Relaxed structures from a DFT study of the etch step (*O)3Si(CF3) + HF(g) → (*O)3SiF + CHF3(g) (HF replacing CF3) on α-cristobalite SiO2(101) with 4.9 single silanols per nm²

They can include metastable forms, forms that only their symmetry keeps from distorting, and reference structures, such as a clean host or a free molecule. Many lattices were held, and may come from another functional. Learned potentials proposed many of the starting structures, and made any amorphous part.

A slab (1 C, 4 F, 16 H, 63 O and 32 Si atoms), relaxed in r2SCAN+rVV10 with the first 40 atoms held:
116
Lattice="12.8567 0 0 -2.0524 12.6918 0 0 0 25" pbc="T T F"
H 7.08 2.814 6
H 3.353 5.987 6
H -0.375 9.16 6
H 8.755 12.333 6
H 1.73 0.184 6.474
H 10.859 3.357 6.474
H 7.132 6.53 6.474
H 3.405 9.703 6.474
O 5.86 1.102 7.332
O 2.133 4.275 7.332
O 11.262 7.448 7.332
O 7.535 10.621 7.332
Si 6.589 2.542 7.355
Si 2.862 5.715 7.355
Si -0.866 8.888 7.355
Si 8.264 12.061 7.355
Si 2.254 0.295 7.843
O 9.267 0.518 7.774
Si 11.383 3.467 7.843
O 5.539 3.691 7.774
Si 7.656 6.64 7.843
O 1.812 6.864 7.774
Si 3.929 9.813 7.843
O 10.941 10.037 7.774
O 0 2.816 7.898
O 9.129 5.989 7.898
O 5.402 9.162 7.898
O 1.675 12.335 7.898
Si 5.232 0.017 8.345
O 2.383 1.84 8.29
Si 1.505 3.19 8.345
O 11.512 5.013 8.29
Si 10.634 6.363 8.345
O 7.785 8.186 8.29
Si 6.907 9.536 8.345
O 4.058 11.358 8.29
O 7.806 2.577 8.414
O 4.078 5.75 8.414
O 0.351 8.923 8.414
O 9.481 12.096 8.414
Si 9.11 1.723 8.848
O 10.41 2.679 8.865
Si 5.379 4.891 8.853
O 6.68 5.849 8.865
Si 1.649 8.064 8.854
O 2.953 9.021 8.867
Si 10.777 11.237 8.85
O -0.772 12.188 8.868
O 5.243 0.632 9.84
O 1.537 3.842 9.817
O 10.674 7.017 9.816
O 6.904 10.166 9.835
O 5.199 4.299 10.346
O 1.446 7.489 10.35
O 10.537 10.662 10.339
O 8.948 1.154 10.352
O 0.147 2.126 11.226
O 9.196 5.351 11.197
Si 9.993 6.76 11.249
Si 4.595 0.402 11.299
Si 0.881 3.57 11.26
O 5.469 8.529 11.307
Si 6.274 9.93 11.302
O 1.751 11.681 11.306
O 3.59 1.617 11.644
O -0.174 4.747 11.597
O 8.978 7.965 11.586
O 5.279 11.153 11.67
Si 9.458 1.396 11.871
Si 5.689 4.521 11.877
Si 1.932 7.662 11.886
Si 11.065 10.833 11.859
O -0.326 10.174 11.995
O 10.917 0.766 12.13
O 7.163 3.907 12.12
O 3.404 7.042 12.094
O 9.575 2.963 12.238
O 5.805 6.089 12.23
O 2.039 9.22 12.308
O -1.636 12.39 12.261
O 5.775 0.428 12.41
Si 12.476 1.098 12.373
O 2.044 3.625 12.381
Si 8.703 4.317 12.351
O 11.149 6.754 12.383
Si 4.937 7.443 12.397
O 7.457 9.95 12.403
Si 1.189 10.592 12.367
Si -0.396 5.877 12.739
Si 5.086 12.336 12.747
O 8.393 0.645 12.826
Si 3.36 2.767 12.767
O 4.645 3.744 12.839
O 0.884 6.861 12.829
Si 8.764 9.067 12.757
O 10.041 10.058 12.844
O -0.138 1.785 13.83
O 8.926 5.023 13.806
O 1.324 11.301 13.823
O 5.062 8.038 13.897
H 9.832 4.979 14.148
H 0.776 1.757 14.157
O 2.972 2.11 14.202
O -0.76 5.161 14.157
H 8.696 7.396 14.246
H 5.948 8.216 14.236
O 8.445 8.325 14.167
F 4.933 11.711 14.194
H -0.375 4.292 14.325
H 3.542 1.429 14.577
H 1.455 10.745 14.595
F 6.299 1.824 15.062
F 4.804 0.43 15.801
C 5.967 1.056 16.106
H 6.742 0.319 16.315
F 5.741 1.846 17.158

A slab (1 C, 4 F, 16 H, 63 O and 32 Si atoms), relaxed in r2SCAN+rVV10 with the first 40 atoms held:
116
Lattice="12.8567 0 0 -2.0524 12.6918 0 0 0 25" pbc="T T F"
H 7.08 2.814 6
H 3.353 5.987 6
H -0.375 9.16 6
H 8.755 12.333 6
H 1.73 0.184 6.474
H 10.859 3.357 6.474
H 7.132 6.53 6.474
H 3.405 9.703 6.474
O 5.86 1.102 7.332
O 2.133 4.275 7.332
O 11.262 7.448 7.332
O 7.535 10.621 7.332
Si 6.589 2.542 7.355
Si 2.862 5.715 7.355
Si -0.866 8.888 7.355
Si 8.264 12.061 7.355
Si 2.254 0.295 7.843
O 9.267 0.518 7.774
Si 11.383 3.467 7.843
O 5.539 3.691 7.774
Si 7.656 6.64 7.843
O 1.812 6.864 7.774
Si 3.929 9.813 7.843
O 10.941 10.037 7.774
O 0 2.816 7.898
O 9.129 5.989 7.898
O 5.402 9.162 7.898
O 1.675 12.335 7.898
Si 5.232 0.017 8.345
O 2.383 1.84 8.29
Si 1.505 3.19 8.345
O 11.512 5.013 8.29
Si 10.634 6.363 8.345
O 7.785 8.186 8.29
Si 6.907 9.536 8.345
O 4.058 11.358 8.29
O 7.806 2.577 8.414
O 4.078 5.75 8.414
O 0.351 8.923 8.414
O 9.481 12.096 8.414
Si 9.108 1.721 8.845
Si 10.78 11.24 8.84
O 10.408 2.678 8.866
Si 5.375 4.89 8.851
O 6.679 5.846 8.867
Si 1.649 8.065 8.851
O 2.955 9.019 8.866
O -0.771 12.191 8.867
O 5.293 0.647 9.832
O 1.532 3.845 9.818
O 10.65 6.988 9.836
O 6.918 10.148 9.847
O 8.938 1.118 10.334
O 5.164 4.283 10.333
O 1.436 7.499 10.346
O 10.565 10.652 10.327
O 1.865 11.611 11.226
Si 4.653 0.356 11.28
O 0.167 2.151 11.254
Si 0.923 3.581 11.287
O 9.242 5.329 11.307
Si 10.06 6.721 11.313
O 5.574 8.437 11.318
Si 6.334 9.857 11.324
O 3.61 1.525 11.647
O -0.104 4.76 11.673
O 9.051 7.93 11.705
O 5.311 11.042 11.748
Si 9.508 1.336 11.834
Si 5.718 4.425 11.847
Si -1.681 10.864 11.808
O 3.473 6.987 11.947
Si 2.008 7.65 11.854
O -0.232 10.176 11.926
O 10.965 0.673 12.022
O 7.195 3.785 11.972
O 9.633 2.895 12.206
O -1.526 12.419 12.189
Si 12.497 1.075 12.347
O 5.853 5.979 12.268
O 2.156 9.206 12.284
Si 1.284 10.562 12.32
O 5.823 0.367 12.411
O 2.127 3.59 12.365
Si 8.709 4.212 12.362
O 11.246 6.747 12.404
Si 4.989 7.344 12.373
O 7.535 9.904 12.412
O 8.463 0.574 12.813
Si 3.401 2.684 12.765
O 4.714 3.627 12.833
Si -0.285 5.905 12.814
O 0.994 6.889 12.848
Si 8.897 9.133 12.762
O 10.165 10.118 12.831
Si 5.142 12.285 12.761
O -0.255 1.674 13.846
O 1.327 11.267 13.788
O 8.892 4.72 13.883
O 5.082 7.955 13.863
H 0.626 1.862 14.197
O 3.025 2.002 14.191
H 3.343 1.105 14.35
O -0.435 5.294 14.3
H 8.25 5.324 14.288
O 8.757 8.529 14.298
H 2.04 10.982 14.371
H 11.654 4.741 14.478
H 5.649 7.481 14.488
C 4.955 11.64 14.555
F 3.968 10.693 14.668
H 7.874 7.427 14.754
H 9.513 8.685 14.874
F 7.296 6.674 14.994
F 6.077 11.065 15.027
F 4.619 12.629 15.415

A slab (1 C, 4 F, 16 H, 63 O and 32 Si atoms), relaxed in r2SCAN+rVV10 with the first 40 atoms held:
116
Lattice="12.8567 0 0 -2.0524 12.6918 0 0 0 25" pbc="T T F"
H 7.08 2.814 6
H 3.353 5.987 6
H -0.375 9.16 6
H 8.755 12.333 6
H 1.73 0.184 6.474
H 10.859 3.357 6.474
H 7.132 6.53 6.474
H 3.405 9.703 6.474
O 5.86 1.102 7.332
O 2.133 4.275 7.332
O 11.262 7.448 7.332
O 7.535 10.621 7.332
Si 6.589 2.542 7.355
Si 2.862 5.715 7.355
Si -0.866 8.888 7.355
Si 8.264 12.061 7.355
Si 2.254 0.295 7.843
O 9.267 0.518 7.774
Si 11.383 3.467 7.843
O 5.539 3.691 7.774
Si 7.656 6.64 7.843
O 1.812 6.864 7.774
Si 3.929 9.813 7.843
O 10.941 10.037 7.774
O 0 2.816 7.898
O 9.129 5.989 7.898
O 5.402 9.162 7.898
O 1.675 12.335 7.898
Si 5.232 0.017 8.345
O 2.383 1.84 8.29
Si 1.505 3.19 8.345
O 11.512 5.013 8.29
Si 10.634 6.363 8.345
O 7.785 8.186 8.29
Si 6.907 9.536 8.345
O 4.058 11.358 8.29
O 7.806 2.577 8.414
O 4.078 5.75 8.414
O 0.351 8.923 8.414
O 9.481 12.096 8.414
Si 9.11 1.725 8.847
Si 10.779 11.238 8.848
O 10.411 2.679 8.865
Si 5.377 4.892 8.859
O 6.682 5.847 8.864
Si 1.643 8.063 8.852
O 2.953 9.014 8.868
O -0.772 12.19 8.868
O 5.267 0.628 9.84
O 1.545 3.837 9.819
O 10.701 7.013 9.813
O 6.898 10.128 9.86
O 1.374 7.488 10.334
O 10.544 10.668 10.34
O 8.947 1.163 10.354
O 5.199 4.317 10.359
O 0.173 2.096 11.211
O 9.23 5.318 11.168
Si 10.032 6.723 11.24
O 1.819 11.595 11.25
Si 4.614 0.339 11.285
Si 0.905 3.541 11.264
O 5.508 8.45 11.345
Si 6.302 9.852 11.339
O 3.579 1.523 11.645
O -0.157 4.7 11.624
O 9.009 7.923 11.579
Si 1.927 7.614 11.85
O 5.311 11.068 11.76
Si 9.474 1.391 11.869
Si 5.687 4.492 11.898
O 3.392 6.956 11.908
Si 11.101 10.83 11.851
O -0.292 10.175 11.965
O 10.932 0.753 12.106
O 7.18 3.903 12.101
O 9.585 2.951 12.267
Si 8.717 4.312 12.338
O 5.772 6.04 12.34
O 2.068 9.164 12.298
Si 1.232 10.543 12.345
O -1.616 12.381 12.278
O 5.784 0.365 12.414
Si 12.489 1.086 12.366
O 2.078 3.575 12.376
O 11.176 6.72 12.38
Si 4.87 7.386 12.408
O 7.492 9.863 12.442
Si 8.836 9.027 12.743
O 8.413 0.626 12.82
Si 3.373 2.685 12.761
O 4.675 3.638 12.83
Si -0.374 5.841 12.756
O 0.911 6.817 12.829
O 10.085 10.039 12.832
Si 5.113 12.306 12.771
O -0.146 1.79 13.818
O 8.941 5.068 13.772
O 1.314 11.246 13.809
O 4.741 8.012 13.87
H 8.825 7.266 14.127
H 0.755 1.743 14.173
O 2.985 2.007 14.19
H 9.824 4.962 14.158
O -0.753 5.141 14.176
O 8.666 8.225 14.169
H 3.414 1.177 14.424
H -0.379 4.27 14.356
H 2 10.92 14.403
H 5.448 8.097 14.538
C 4.929 11.716 14.581
F 3.975 10.746 14.736
F 6.065 11.213 15.094
H 7.463 8.37 15.159
F 6.6 0.052 15.38
F 6.651 8.332 15.673

A slab (1 C, 4 F, 16 H, 63 O and 32 Si atoms), relaxed in r2SCAN+rVV10 with the first 40 atoms held:
116
Lattice="12.8567 0 0 -2.0524 12.6918 0 0 0 25" pbc="T T F"
H 7.08 2.814 6
H 3.353 5.987 6
H -0.375 9.16 6
H 8.755 12.333 6
H 1.73 0.184 6.474
H 10.859 3.357 6.474
H 7.132 6.53 6.474
H 3.405 9.703 6.474
O 5.86 1.102 7.332
O 2.133 4.275 7.332
O 11.262 7.448 7.332
O 7.535 10.621 7.332
Si 6.589 2.542 7.355
Si 2.862 5.715 7.355
Si -0.866 8.888 7.355
Si 8.264 12.061 7.355
Si 2.254 0.295 7.843
O 9.267 0.518 7.774
Si 11.383 3.467 7.843
O 5.539 3.691 7.774
Si 7.656 6.64 7.843
O 1.812 6.864 7.774
Si 3.929 9.813 7.843
O 10.941 10.037 7.774
O 0 2.816 7.898
O 9.129 5.989 7.898
O 5.402 9.162 7.898
O 1.675 12.335 7.898
Si 5.232 0.017 8.345
O 2.383 1.84 8.29
Si 1.505 3.19 8.345
O 11.512 5.013 8.29
Si 10.634 6.363 8.345
O 7.785 8.186 8.29
Si 6.907 9.536 8.345
O 4.058 11.358 8.29
O 7.806 2.577 8.414
O 4.078 5.75 8.414
O 0.351 8.923 8.414
O 9.481 12.096 8.414
Si 9.109 1.725 8.847
Si 10.779 11.239 8.848
O 10.41 2.678 8.866
Si 5.372 4.891 8.855
O 6.683 5.84 8.867
Si 1.645 8.064 8.85
O 2.955 9.015 8.867
O -0.771 12.19 8.867
O 5.286 0.631 9.838
O 1.543 3.84 9.817
O 10.708 6.973 9.834
O 6.911 10.125 9.86
O 5.144 4.31 10.345
O 1.386 7.498 10.335
O 10.547 10.675 10.341
O 8.938 1.168 10.355
O 0.17 2.096 11.2
O 9.238 5.308 11.239
O 1.829 11.577 11.206
Si 4.626 0.317 11.273
Si 0.91 3.538 11.265
Si 10.073 6.697 11.283
O 5.567 8.391 11.316
Si 6.324 9.812 11.336
O 3.582 1.489 11.635
O -0.144 4.695 11.646
O 9.066 7.915 11.61
Si 1.95 7.628 11.847
Si -1.745 10.843 11.849
O 5.303 11.002 11.763
Si 9.46 1.367 11.875
Si 5.661 4.444 11.874
O 3.415 6.967 11.895
O 7.148 3.815 11.988
O -0.283 10.18 11.958
O 10.929 0.748 12.091
O 9.537 2.917 12.327
Si 8.656 4.273 12.333
O 2.089 9.179 12.3
Si 1.242 10.55 12.324
O -1.607 12.394 12.276
O 5.788 0.317 12.413
Si 12.482 1.092 12.356
O 2.091 3.548 12.367
O 5.77 5.981 12.351
O 11.207 6.676 12.43
Si 4.904 7.355 12.393
O 7.51 9.838 12.443
O 8.417 0.56 12.813
Si 3.369 2.641 12.758
O 4.676 3.589 12.834
Si -0.315 5.824 12.804
O 0.937 6.844 12.826
Si 8.868 9.031 12.756
O 10.1 10.063 12.838
Si 5.112 12.246 12.767
O -0.185 1.807 13.807
O 8.777 5.069 13.755
O 4.81 8.023 13.841
O 1.321 11.292 13.772
H 0.716 1.806 14.166
O 2.985 1.938 14.176
H 9.022 7.329 14.19
O 8.715 8.25 14.197
H 3.294 1.033 14.312
H -0.548 4.179 14.288
O -0.476 5.139 14.257
H 2.01 10.981 14.372
H 5.495 8 14.536
H 8.564 4.6 14.566
C 4.954 11.648 14.579
F 3.926 10.765 14.775
F 6.066 11.032 15.021
H 7.499 8.234 15.164
F 4.714 12.689 15.413
F 6.706 8.076 15.688

A slab (1 C, 4 F, 16 H, 63 O and 32 Si atoms), relaxed in r2SCAN+rVV10 with the first 40 atoms held:
116
Lattice="12.8567 0 0 -2.0524 12.6918 0 0 0 25" pbc="T T F"
H 7.08 2.814 6
H 3.353 5.987 6
H -0.375 9.16 6
H 8.755 12.333 6
H 1.73 0.184 6.474
H 10.859 3.357 6.474
H 7.132 6.53 6.474
H 3.405 9.703 6.474
O 5.86 1.102 7.332
O 2.133 4.275 7.332
O 11.262 7.448 7.332
O 7.535 10.621 7.332
Si 6.589 2.542 7.355
Si 2.862 5.715 7.355
Si -0.866 8.888 7.355
Si 8.264 12.061 7.355
Si 2.254 0.295 7.843
O 9.267 0.518 7.774
Si 11.383 3.467 7.843
O 5.539 3.691 7.774
Si 7.656 6.64 7.843
O 1.812 6.864 7.774
Si 3.929 9.813 7.843
O 10.941 10.037 7.774
O 0 2.816 7.898
O 9.129 5.989 7.898
O 5.402 9.162 7.898
O 1.675 12.335 7.898
Si 5.232 0.017 8.345
O 2.383 1.84 8.29
Si 1.505 3.19 8.345
O 11.512 5.013 8.29
Si 10.634 6.363 8.345
O 7.785 8.186 8.29
Si 6.907 9.536 8.345
O 4.058 11.358 8.29
O 7.806 2.577 8.414
O 4.078 5.75 8.414
O 0.351 8.923 8.414
O 9.481 12.096 8.414
Si 9.11 1.725 8.847
Si 10.779 11.238 8.848
O 10.411 2.679 8.865
Si 5.378 4.892 8.859
O 6.682 5.847 8.864
Si 1.643 8.063 8.852
O 2.953 9.014 8.868
O -0.772 12.189 8.868
O 5.267 0.627 9.841
O 1.544 3.837 9.819
O 10.702 7.014 9.813
O 6.898 10.128 9.86
O 1.376 7.489 10.335
O 10.543 10.667 10.339
O 8.947 1.163 10.353
O 5.199 4.318 10.36
O 0.17 2.098 11.213
O 9.229 5.316 11.163
Si 10.029 6.723 11.238
O 1.811 11.597 11.248
Si 4.611 0.338 11.285
Si 0.903 3.542 11.264
O 5.5 8.449 11.335
Si 6.296 9.849 11.336
O 3.579 1.525 11.643
O -0.158 4.704 11.624
O 9.004 7.922 11.573
O 5.309 11.067 11.758
Si 9.471 1.392 11.869
Si 5.685 4.494 11.899
O 3.388 6.959 11.921
Si 1.924 7.618 11.853
Si 11.095 10.83 11.852
O -0.298 10.174 11.971
O 10.929 0.754 12.11
O 7.178 3.906 12.104
O 9.583 2.952 12.268
Si 8.716 4.313 12.337
O 5.768 6.042 12.342
O 2.064 9.169 12.299
Si 1.225 10.547 12.346
O -1.621 12.381 12.277
O 5.778 0.36 12.417
Si 12.486 1.087 12.368
O 2.076 3.576 12.376
O 11.171 6.721 12.379
Si 4.868 7.39 12.408
O 7.483 9.855 12.443
Si 8.83 9.023 12.741
O 8.408 0.627 12.818
Si 3.371 2.686 12.759
O 4.672 3.64 12.83
Si -0.379 5.844 12.756
O 0.905 6.821 12.83
O 10.076 10.039 12.83
Si 5.111 12.304 12.771
O -0.146 1.789 13.82
O 8.944 5.074 13.768
O 1.308 11.251 13.809
O 4.756 8.03 13.866
H 8.819 7.254 14.114
H 0.757 1.746 14.17
O 2.982 2.008 14.188
H 9.829 4.972 14.151
O -0.761 5.144 14.176
O 8.666 8.214 14.164
H 3.411 1.178 14.424
H -0.379 4.279 14.365
H 2.006 10.938 14.396
H 5.46 8.092 14.54
C 4.935 11.717 14.583
F 3.964 10.765 14.749
F 6.066 11.193 15.085
H 7.469 8.351 15.163
F 6.634 0.061 15.385
F 6.661 8.305 15.682

A slab (1 F, 15 H, 63 O and 32 Si atoms), relaxed in r2SCAN+rVV10 with the first 40 atoms held:
111
Lattice="12.8567 0 0 -2.0524 12.6918 0 0 0 25" pbc="T T F"
H 7.08 2.814 6
H 3.353 5.987 6
H -0.375 9.16 6
H 8.755 12.333 6
H 1.73 0.184 6.474
H 10.859 3.357 6.474
H 7.132 6.53 6.474
H 3.405 9.703 6.474
O 5.86 1.102 7.332
O 2.133 4.275 7.332
O 11.262 7.448 7.332
O 7.535 10.621 7.332
Si 6.589 2.542 7.355
Si 2.862 5.715 7.355
Si -0.866 8.888 7.355
Si 8.264 12.061 7.355
Si 2.254 0.295 7.843
O 9.267 0.518 7.774
Si 11.383 3.467 7.843
O 5.539 3.691 7.774
Si 7.656 6.64 7.843
O 1.812 6.864 7.774
Si 3.929 9.813 7.843
O 10.941 10.037 7.774
O 0 2.816 7.898
O 9.129 5.989 7.898
O 5.402 9.162 7.898
O 1.675 12.335 7.898
Si 5.232 0.017 8.345
O 2.383 1.84 8.29
Si 1.505 3.19 8.345
O 11.512 5.013 8.29
Si 10.634 6.363 8.345
O 7.785 8.186 8.29
Si 6.907 9.536 8.345
O 4.058 11.358 8.29
O 7.806 2.577 8.414
O 4.078 5.75 8.414
O 0.351 8.923 8.414
O 9.481 12.096 8.414
Si 9.109 1.721 8.85
Si 10.778 11.239 8.846
O 10.409 2.677 8.865
Si 5.377 4.891 8.854
O 6.679 5.847 8.866
Si 1.649 8.066 8.853
O 2.954 9.02 8.868
O -0.771 12.188 8.867
O 5.269 0.628 9.84
O 1.552 3.843 9.816
O 10.648 7.006 9.825
O 6.922 10.157 9.836
O 8.944 1.134 10.347
O 5.176 4.305 10.346
O 10.547 10.663 10.334
O 1.432 7.507 10.354
O 0.152 2.123 11.203
Si 4.638 0.376 11.299
Si 0.896 3.561 11.257
O 9.212 5.35 11.26
Si 10.005 6.761 11.285
O 5.487 8.508 11.304
Si 6.305 9.906 11.303
O 1.831 11.636 11.307
O 3.603 1.565 11.637
O -0.15 4.735 11.606
O 9.002 7.97 11.65
O 5.29 11.118 11.664
Si 11.095 10.846 11.842
Si 9.469 1.37 11.863
Si 5.688 4.488 11.874
Si 1.94 7.649 11.885
O 3.419 7.028 12.039
O -0.299 10.172 11.968
O 10.934 0.74 12.1
O 7.161 3.859 12.059
O 9.578 2.935 12.224
O -1.59 12.405 12.237
Si 12.487 1.094 12.348
O 5.801 6.049 12.27
O 5.809 0.412 12.42
O 2.062 3.585 12.379
Si 8.689 4.28 12.366
O 11.192 6.752 12.383
Si 4.951 7.412 12.379
O 2.056 9.2 12.352
O 7.473 9.926 12.413
Si 1.211 10.579 12.361
Si 5.114 12.297 12.749
O 8.423 0.6 12.829
Si 3.372 2.717 12.757
O 4.656 3.692 12.837
Si -0.371 5.86 12.754
O 0.917 6.84 12.839
Si 8.812 9.097 12.808
O 10.078 10.101 12.845
O -0.143 1.786 13.807
O 1.315 11.327 13.808
O 8.795 4.904 13.856
O 5.187 7.956 13.893
H 0.767 1.77 14.14
H 4.856 8.825 14.139
O 3 2.019 14.182
O -0.709 5.144 14.173
H 9.676 5.09 14.205
F 4.942 11.628 14.173
H -0.43 4.227 14.287
O 8.692 8.463 14.286
H 3.443 1.188 14.388
H 7.928 7.907 14.471
H 1.019 10.845 14.585
